Relaxed crystal structures

Ho3GaS6 (Cmc21), relaxed in r2SCAN+rVV10:
{"group": "Cmc2_1", "cell": {"a": 10.588, "b": 13.128, "c": 6.393}, "sites": [["Ho", "4a", 0, 0.0976, 0], ["Ho", "8b", 0.1847, 0.4009, 0.0921], ["Ga", "4a", 0, 0.2987, 0.6272], ["S", "4a", 0, 0.2819, 0.2759], ["S", "4a", 0, 0.4598, 0.7733], ["S", "8b", 0.1627, 0.032, 0.2947], ["S", "8b", 0.1663, 0.2325, 0.8074]]}

Ho2S3 (R-3c), relaxed in r2SCAN+rVV10:
{"group": "R-3c", "cell": {"a": 6.822, "c": 18.321}, "sites": [["Ho", "12c", 0, 0, 0.3505], ["S", "18e", 0.3021, 0, 0.25]]}

HoInO3 (P63cm), relaxed in r2SCAN+rVV10:
{"group": "P6_3cm", "cell": {"a": 6.243, "c": 12.208}, "sites": [["Ho", "2a", 0, 0, 0], ["Ho", "4b", "1/3", "2/3", 0.0362], ["In", "6c", 0.3333, 0, 0.2703], ["O", "2a", 0, 0, 0.3042], ["O", "4b", "1/3", "2/3", 0.2402], ["O", "6c", 0.3038, 0, 0.0986], ["O", "6c", 0.365, 0, 0.44]]}

Ho2O2S (P-3m1), relaxed in r2SCAN+rVV10:
{"group": "P-3m1", "cell": {"a": 3.753, "c": 6.542}, "sites": [["Ho", "2d", "1/3", "2/3", 0.2832], ["O", "2d", "1/3", "2/3", 0.629], ["S", "1a", 0, 0, 0]]}

Ho2SnI2 (R-3m), relaxed in r2SCAN+rVV10:
{"group": "R-3m", "cell": {"a": 4.336, "c": 31.769}, "sites": [["Ho", "6c", 0, 0, 0.3859], ["Sn", "3a", 0, 0, 0], ["I", "6c", 0, 0, 0.2204]]}

Ho3AlS6 (Cmc21), relaxed in r2SCAN+rVV10:
{"group": "Cmc2_1", "cell": {"a": 10.584, "b": 13.121, "c": 6.383}, "sites": [["Ho", "4a", 0, 0.098, 0], ["Ho", "8b", 0.1843, 0.4004, 0.0905], ["Al", "4a", 0, 0.2985, 0.6286], ["S", "4a", 0, 0.2822, 0.2794], ["S", "4a", 0, 0.4581, 0.7683], ["S", "8b", 0.1629, 0.0314, 0.2942], ["S", "8b", 0.165, 0.2327, 0.8029]]}

Ho2SnI2 (P-3m1), relaxed in r2SCAN+rVV10:
{"group": "P-3m1", "cell": {"a": 4.336, "c": 10.643}, "sites": [["Sn", "1a", 0, 0, 0], ["Ho", "2d", "1/3", "2/3", 0.1568], ["I", "2d", "1/3", "2/3", 0.6628]]}
